Relaxed structures: amorphous Fe37Co30B17Si16

A learned potential made each cell by melting and quenching, and DFT then relaxed it at 0 K.

A cell of the glass, with its volume free (B17Co29Fe36Si16), relaxed in r2SCAN:
98
Lattice="10.0491 0 0 0 10.0491 0 0 0 10.0491" pbc="T T T"
Co 5.281 3.171 0.341
Si 1.409 3.314 0.308
Si 7.635 0.227 0.584
Co 7.088 6.51 0.583
Co 5.752 8.723 0.726
Co 3.604 0.003 0.903
Fe 3.12 4.89 0.87
B 8.43 2.264 1.045
Fe 3.908 7.181 1.213
Co 7.685 4.105 1.261
Si 5.456 5.177 1.313
Fe 0.561 5.276 1.422
Fe 1.414 0.816 1.552
B 8.639 5.995 1.635
Si 0.515 7.724 1.598
Fe 8.28 8.237 1.719
B 5.351 0.377 1.755
Co 6.65 1.892 1.875
Si 4.037 2.092 1.952
Co 9.969 3.033 1.962
Si 2.563 8.696 2.319
Fe 9.159 0.694 2.382
Si 5.946 7.365 2.528
Si 2.226 4.164 2.837
B 8.963 4.736 2.819
Co 6.848 9.68 2.864
Fe 1.927 6.47 3.035
Co 7.096 5.633 3.071
Si 5.994 3.571 3.321
Co 4.293 5.305 3.255
B 3.766 7.196 3.35
Fe 4.631 9.008 3.319
Co 9.44 6.735 3.39
Co 0.734 8.989 3.485
Fe 2.845 0.572 3.644
Si 1.033 2.037 3.652
Fe 5.309 1.264 3.902
Si 8.669 9.009 4.042
Co 0.41 4.446 4.106
Fe 3.518 2.92 4.199
Co 7.544 1.406 4.374
Co 8.057 3.875 4.489
Fe 6.887 7.736 4.653
B 0.875 6.382 4.788
B 6.243 9.648 4.894
Co 9.783 0.793 4.992
B 9.607 2.821 4.993
Fe 2.524 7.969 4.964
B 4.557 4.575 5.099
Co 2.636 5.242 5.233
Fe 4.701 6.91 5.243
Si 6.636 5.408 5.285
B 4.162 1.511 5.632
Co 5.913 3.103 5.608
Co 4.215 9.557 5.583
Fe 8.917 6.322 5.687
Si 0.449 8.832 5.842
Fe 2.101 1.128 5.912
B 1.729 3.362 5.858
Fe 7.966 9.245 6.282
B 0.309 2.188 6.445
Co 8.25 2.13 6.469
Fe 6.063 0.98 6.564
Fe 3.632 3.228 6.614
Fe 0.026 4.259 6.667
Co 1.069 6.656 6.735
Co 5.156 5.131 6.986
B 2.163 4.695 7.123
Co 6.941 6.83 7.091
Fe 5.66 8.744 7.238
Fe 7.751 4.373 7.279
Fe 2.284 8.928 7.348
Fe 3.351 6.751 7.448
Co 0.123 0.49 7.499
Co 3.846 0.842 7.7
Fe 9.418 7.985 7.824
B 9.475 5.852 7.873
Fe 1.561 2.738 8.029
B 9.393 2.481 8.052
Si 5.461 2.89 8.061
Fe 7.94 0.483 8.256
Co 3.626 4.46 8.683
B 7.944 6.207 8.713
Fe 1.364 5.427 8.914
Co 5.162 6.799 9.043
Si 1.833 0.407 9.127
Fe 6.402 4.825 9.126
Fe 7.379 8.339 9.087
Si 4.048 8.813 9.065
Co 7.453 2.508 9.298
Fe 9.303 4.198 9.331
Fe 5.611 0.736 9.358
B 3.2 6.364 9.484
Fe 3.356 2.212 9.638
Fe 1.834 7.956 9.642
Co 9.843 1.657 9.819
Fe 9.483 6.746 9.876
Fe 9.779 9.302 9.908

A cell of the glass, with its volume free (B17Co31Fe38Si16), relaxed in r2SCAN:
102
Lattice="10.1974 0 0 0 10.1974 0 0 0 10.1974" pbc="T T T"
Si 7.653 8.234 0.115
Fe 9.766 3.359 0.17
Fe 4.661 4.219 0.213
B 2.354 0.3 0.348
B 9.602 1.019 0.373
Fe 7.722 1.759 0.436
Co 4.034 1.721 0.526
Fe 3.932 6.51 0.512
Co 5.476 8.464 0.497
Co 1.433 2.017 0.689
Fe 2.113 4.774 0.881
Fe 1.39 7.092 1.349
Fe 3.254 8.79 1.35
Co 0.659 9.749 1.32
Fe 6.739 6.027 1.401
Co 6.027 0.385 1.564
Fe 9.591 5.274 1.608
B 8.14 3.354 1.675
Co 6.067 3.038 1.896
Si 9.318 7.721 1.87
Fe 8.392 10.035 1.888
B 4.941 7.339 2.099
Co 9.577 1.79 2.188
Co 3.303 3.285 2.436
Si 4.773 5.109 2.391
Fe 2.529 0.803 2.453
Fe 6.926 8.154 2.518
B 7.55 1.782 2.652
B 1.375 5.317 2.688
Fe 0.958 3.208 2.842
Fe 3.096 6.688 3.11
Co 4.657 1.301 3.228
Si 1.817 8.75 3.245
Fe 4.617 9.107 3.268
Fe 8.291 6.211 3.548
B 5.001 3.238 3.617
Fe 8.462 3.693 3.627
B 10.154 4.821 3.659
Co 0.486 6.774 3.724
Co 0.682 0.461 3.942
Fe 9.129 8.837 3.932
Fe 6.808 10.131 3.957
Fe 5.359 6.817 4.054
Co 6.586 2.417 4.376
Fe 8.732 1.214 4.558
Si 2.281 2.164 4.565
Co 4.363 4.736 4.601
Fe 1.94 4.769 4.659
B 3.42 8.147 4.708
Si 6.81 5.087 4.947
Co 3.153 0.019 4.985
Si 7.173 7.81 4.967
B 5.121 0.43 5.057
Co 0.233 2.869 5.357
Co 1.292 8.475 5.395
Co 4.318 2.26 5.505
Fe 9.531 5.091 5.583
B 9.838 9.78 5.633
B 1.04 6.448 5.661
Co 5.166 8.662 5.759
Fe 9.307 7.401 5.912
Fe 3.118 6.617 5.972
Si 8.12 3.126 6.069
Fe 1.165 0.758 6.317
Fe 7.912 9.474 6.349
Co 5.936 3.685 6.401
Co 6.525 1.146 6.476
Si 3.63 4.208 6.597
B 3.043 1.421 6.69
Fe 5.429 6.344 6.672
Co 9.126 1.238 7.052
Fe 1.313 4.783 7.087
Si 2.481 9.242 7.18
Co 4.489 0.145 7.255
Co 7.657 5.369 7.291
Co 10.144 9.028 7.509
B 9.651 5.916 7.625
Si 0.886 2.484 7.722
Fe 1.365 7.144 7.673
Co 9.332 3.813 7.992
Si 6.13 8.805 8.021
Fe 8.161 7.62 8.085
Fe 4.617 2.407 8.196
Fe 7.278 2.521 8.31
Fe 3.941 7.684 8.299
Si 5.722 4.521 8.384
Co 2.567 1.163 8.609
Fe 3.299 5.368 8.572
B 9.129 1.844 9.009
Co 8.267 10.047 8.971
Fe 0.478 0.346 9.056
Co 6.024 0.661 9.236
Fe 6.109 6.593 9.224
Si 2.573 3.303 9.345
Co 0.656 5.43 9.364
Si 8.579 5.805 9.526
Co 2.018 8.818 9.454
Si 4.097 9.86 9.511
B 2.149 6.784 9.604
Fe 10.069 7.775 9.736
B 5.878 2.502 10.085
Co 7.308 4.148 10.152

A cell of the glass, with its volume free (B17Co29Fe36Si16), relaxed in r2SCAN:
98
Lattice="10.0602 0 0 0 10.0602 0 0 0 10.0602" pbc="T T T"
Si 6.705 2.122 0.114
Fe 7.294 4.601 0.143
Fe 3.873 6.512 0.135
B 6.603 9.75 0.14
B 2.946 1.631 0.345
Fe 4.11 3.488 0.259
Fe 1.484 3.307 0.367
Co 8.555 0.543 0.647
Si 6.407 7.021 0.634
Co 0.28 8.538 0.636
Fe 8.797 6.582 0.782
Co 1.062 5.925 1.013
Co 4.977 8.669 1.242
B 9.611 3.885 1.277
Si 3.969 0.508 1.812
Si 5.57 4.926 1.849
Fe 2.426 7.706 1.82
Fe 7.773 8.721 1.786
Co 1.756 0.099 1.861
Co 7.818 2.899 1.851
Co 3.152 4.912 1.895
Fe 6.315 0.69 1.965
Fe 0.19 1.849 1.951
Fe 2.572 2.39 2.351
Fe 5.064 2.735 2.39
B 8.243 1.071 2.587
Co 0.84 4.31 2.827
Si 8.69 4.937 2.756
Co 7.072 6.5 2.754
Fe 4.474 6.765 2.963
Fe 9.947 7.286 2.978
Fe 9.637 9.692 3.015
B 1.381 8.757 3.327
B 6.979 2.083 3.486
Fe 5.75 8.708 3.461
Co 3.336 9.228 3.718
Co 6.801 4.112 3.831
Fe 9.109 2.472 3.913
Fe 2.264 6.156 3.935
Si 5.066 1 3.99
B 1.15 2.776 4.004
Co 3.08 3.783 4.181
B 0.247 5.739 4.151
Si 8.021 8.113 4.168
Co 7.521 0.261 4.324
Fe 1.335 0.731 4.275
B 5.077 3.202 4.476
Fe 8.401 5.911 4.948
Si 4.596 5.275 5.046
Co 6.145 6.968 5.079
Co 0.517 4.292 5.372
Fe 3.698 7.452 5.398
Co 6.441 2.088 5.544
B 0.298 2.199 5.501
Co 9.715 9.093 5.482
Co 3.349 0.979 5.563
Co 5.28 9.537 5.647
Si 8.367 3.524 5.698
Si 1.946 8.949 5.777
Fe 0.844 6.778 6
Si 2.188 2.849 6.063
Co 6.41 4.478 6.241
Co 8.758 1.314 6.295
Co 4.347 3.218 6.333
B 6.99 0.246 6.355
Fe 2.683 5.185 6.529
B 7.127 6.321 6.717
Fe 1.196 0.883 6.872
Si 8.945 7.543 7.011
B 4.636 8.253 7.011
Fe 6.766 8.372 7.146
B 8.432 9.551 7.11
Fe 8.845 5.163 7.196
Si 5.068 1.154 7.28
Co 5.191 6.402 7.323
B 0.806 5.209 7.381
Fe 0.487 3.065 7.735
Co 3.328 9.75 7.662
Fe 2.812 7.339 7.819
Fe 7.938 3.071 7.96
B 6.475 4.906 8.149
Fe 0.849 8.91 8.138
Si 4.243 4.67 8.242
Fe 2.996 2.309 8.347
Co 7.095 0.646 8.397
Si 9.383 0.83 8.42
Co 5.681 3.017 8.438
Fe 7.491 6.545 8.739
Co 0.197 6.75 8.724
Fe 5.274 8.467 8.959
Fe 2.133 5.174 9.053
Fe 8.357 8.675 9.229
Si 9.689 4.718 9.343
Fe 1.216 0.932 9.617
Fe 4.779 0.803 9.664
B 1.827 7.38 9.737
Co 9.163 2.608 9.858
Co 2.9 9.12 9.919

A cell of the glass, with its volume free (B17Co31Fe38Si16), relaxed in r2SCAN:
102
Lattice="10.1768 0 0 0 10.1768 0 0 0 10.1768" pbc="T T T"
Co 3.042 1.582 0.198
Co 8.495 5.566 0.153
Fe 0.94 2.654 0.353
Fe 5.807 8.528 0.44
Fe 0.024 8.633 0.444
Fe 1.068 6.326 0.49
Co 3.533 7.245 0.74
Si 2.349 9.132 0.733
Co 8.522 2.867 0.752
Si 8.002 7.929 0.78
Si 9.669 0.751 0.873
Si 6.662 4.393 0.947
Fe 2.452 4.439 1.082
Fe 5.97 2.219 1.254
Fe 4.572 0.138 1.567
Fe 7.425 0.267 1.619
Si 10.041 4.382 1.664
Co 4.656 5.053 1.835
B 5.073 7.144 1.949
Co 6.892 6.411 2.03
Fe 3.807 2.587 2.121
Fe 1.683 0.721 2.177
Fe 9.425 6.755 2.265
Co 1.646 7.842 2.397
B 3.474 6.621 2.679
Co 9.692 2.178 2.781
Co 7.974 4.303 2.751
Fe 6.557 8.642 2.857
Si 1.349 5.717 3.033
Co 9.861 9.671 3.025
Si 7.341 2.091 3.093
Co 1.539 3.395 3.142
Fe 3.977 8.666 3.263
B 3.365 0.455 3.443
Co 5.436 0.732 3.749
Si 3.532 4.611 3.719
Co 5.515 3.263 3.948
Co 5.233 6.65 3.941
Co 7.949 6.728 4.143
Co 9.81 4.801 4.174
Si 1.791 9.081 4.234
Co 3.368 2.218 4.293
Co 7.82 0.308 4.402
Co 0.11 7.422 4.422
B 8.406 8.594 4.418
B 9.487 1.258 4.486
Si 6.713 4.983 4.512
Co 2.626 6.685 4.591
Fe 1.31 1.21 4.657
B 0.123 2.895 4.761
Fe 8.152 3.041 5.079
Fe 6.359 8.637 5.148
Fe 3.437 0.077 5.532
Fe 9.905 9.547 5.522
B 4.135 3.504 5.552
Fe 1.944 4.106 5.575
B 6.285 0.461 5.678
B 8.69 5.561 5.678
Fe 4.5 5.405 5.836
Fe 4.213 7.948 5.891
Co 4.972 1.844 6.162
B 2.828 2.189 6.226
Fe 6.556 6.431 6.316
Co 8.638 7.508 6.401
Co 1.766 8.322 6.397
Co 9.489 1.506 6.466
Fe 6.355 3.739 6.537
Co 9.941 3.973 6.543
Fe 0.449 6.268 6.461
Co 7.803 9.662 6.925
Si 1.406 0.384 6.963
Si 2.739 6.22 6.998
B 6.329 8.231 7.124
Co 5.165 9.844 7.214
B 8.298 3.061 7.298
Fe 7.006 1.476 7.538
Fe 3.608 3.762 7.546
B 3.204 9.275 7.475
Fe 8.137 5.197 7.662
Fe 1.318 2.603 7.869
Fe 3.456 1.31 8.045
Fe 9.924 9.031 8.014
B 5.266 2.568 8.089
Si 5.569 5.194 8.091
Fe 4.695 7.485 8.29
Co 1.39 5.002 8.483
Si 9.798 6.732 8.732
Fe 7.435 7.385 8.657
B 6.25 9.148 8.664
Fe 9.281 1.524 8.763
Fe 1.952 7.783 8.77
Si 9.549 3.895 9.023
Fe 7.042 3.339 9.06
Fe 1.215 0.308 9.375
B 2.604 3.418 9.355
Si 3.425 5.604 9.398
Co 3.876 9.414 9.358
Fe 5.602 0.911 9.463
Co 7.984 9.75 9.506
Fe 4.642 3.533 9.848
B 7.501 1.452 9.978
Co 5.721 6.132 10.062
